Relaxed crystal structures

ErNiGe2 (Immm), relaxed in PBE:
{"group": "Immm", "cell": {"a": 4.153, "b": 8.505, "c": 15.914}, "sites": [["Er", "4g", 0, 0.2395, 0], ["Er", "4i", 0, 0, 0.2042], ["Ni", "8l", 0, 0.2508, 0.3523], ["Ge", "4i", 0, 0, 0.4201], ["Ge", "4j", 0.5, 0, 0.0772], ["Ge", "8l", 0, 0.3422, 0.196]]}

ErRu2Ge2 (I4/mmm), relaxed in PBE:
{"group": "I4/mmm", "cell": {"a": 4.25, "c": 9.833}, "sites": [["Er", "2a", 0, 0, 0], ["Ru", "4d", 0, 0.5, 0.25], ["Ge", "4e", 0, 0, 0.3706]]}

ErPtGe (Pnma), relaxed in PBE:
{"group": "Pnma", "cell": {"a": 6.968, "b": 4.362, "c": 7.613}, "sites": [["Er", "4c", -0.0032, 0.25, 0.7041], ["Pt", "4c", 0.2058, 0.25, 0.0833], ["Ge", "4c", 0.8098, 0.25, 0.0898]]}

ErIrGe (Pnma), relaxed in PBE:
{"group": "Pnma", "cell": {"a": 6.819, "b": 4.289, "c": 7.609}, "sites": [["Er", "4c", 0.0063, 0.25, 0.692], ["Ir", "4c", 0.1616, 0.25, 0.0645], ["Ge", "4c", 0.7901, 0.25, 0.1115]]}

Er3Pt2Ge3 (Cmcm), no spin, relaxed in PBE:
{"group": "Cmcm", "cell": {"a": 4.337, "b": 10.402, "c": 14.319}, "sites": [["Er", "8f", 0, 0.409, 0.1099], ["Er", "4c", 0, 0.1344, 0.25], ["Pt", "8f", 0, 0.6932, 0.1053], ["Ge", "8f", 0, 0.1172, 0.0338], ["Ge", "4c", 0, 0.8445, 0.25]]}

ErPt2Ge (Pnma), no spin, relaxed in PBE:
{"group": "Pnma", "cell": {"a": 7.323, "b": 7.113, "c": 5.621}, "sites": [["Er", "4c", 0.0253, 0.25, 0.1425], ["Pt", "8d", 0.1907, 0.0503, 0.5804], ["Ge", "4c", 0.3837, 0.25, 0.861]]}

Er2MgGe2 (P4/mbm), relaxed in PBE:
{"group": "P4/mbm", "cell": {"a": 7.217, "c": 4.209}, "sites": [["Er", "4h", 0.1771, 0.6771, 0.5], ["Mg", "2a", 0, 0, 0], ["Ge", "4g", 0.3756, 0.8756, 0]]}

ErTiGe (P4/nmm), relaxed in PBE:
{"group": "P4/nmm", "origin": 2, "cell": {"a": 4.038, "c": 7.602}, "sites": [["Er", "2c", 0.25, 0.25, 0.6571], ["Ti", "2a", 0.75, 0.25, 0], ["Ge", "2c", 0.25, 0.25, 0.2474]]}

ErPdGe (Pnma), relaxed in PBE:
{"group": "Pnma", "cell": {"a": 6.964, "b": 4.372, "c": 7.617}, "sites": [["Er", "4c", -0.0009, 0.25, 0.707], ["Pd", "4c", 0.1953, 0.25, 0.0804], ["Ge", "4c", 0.7962, 0.25, 0.0921]]}

ErPdGe (Imm2), relaxed in PBE:
{"group": "Imm2", "cell": {"a": 4.418, "b": 6.913, "c": 7.604}, "sites": [["Er", "2a", 0, 0, 0.543], ["Er", "2b", 0, 0.5, 0.4805], ["Ge", "4d", 0, 0.206, 0.176], ["Pd", "4d", 0, 0.2817, 0.844]]}

ErNiGe (Pnma), relaxed in PBE:
{"group": "Pnma", "cell": {"a": 6.86, "b": 4.211, "c": 7.257}, "sites": [["Er", "4c", -0.0075, 0.25, 0.7064], ["Ni", "4c", 0.1928, 0.25, 0.0813], ["Ge", "4c", 0.8027, 0.25, 0.0892]]}

ErAgGe (P-62m), relaxed in PBE:
{"group": "P-62m", "cell": {"a": 7.121, "c": 4.194}, "sites": [["Er", "3g", 0.5833, 0, 0.5], ["Ag", "3f", 0.2516, 0, 0], ["Ge", "2c", "1/3", "2/3", 0], ["Ge", "1b", 0, 0, 0.5]]}

ErCuGe (P63mc), relaxed in PBE:
{"group": "P6_3mc", "cell": {"a": 4.251, "c": 7.123}, "sites": [["Er", "2a", 0, 0, 0], ["Cu", "2b", "1/3", "2/3", 0.2874], ["Ge", "2b", "1/3", "2/3", 0.7239]]}
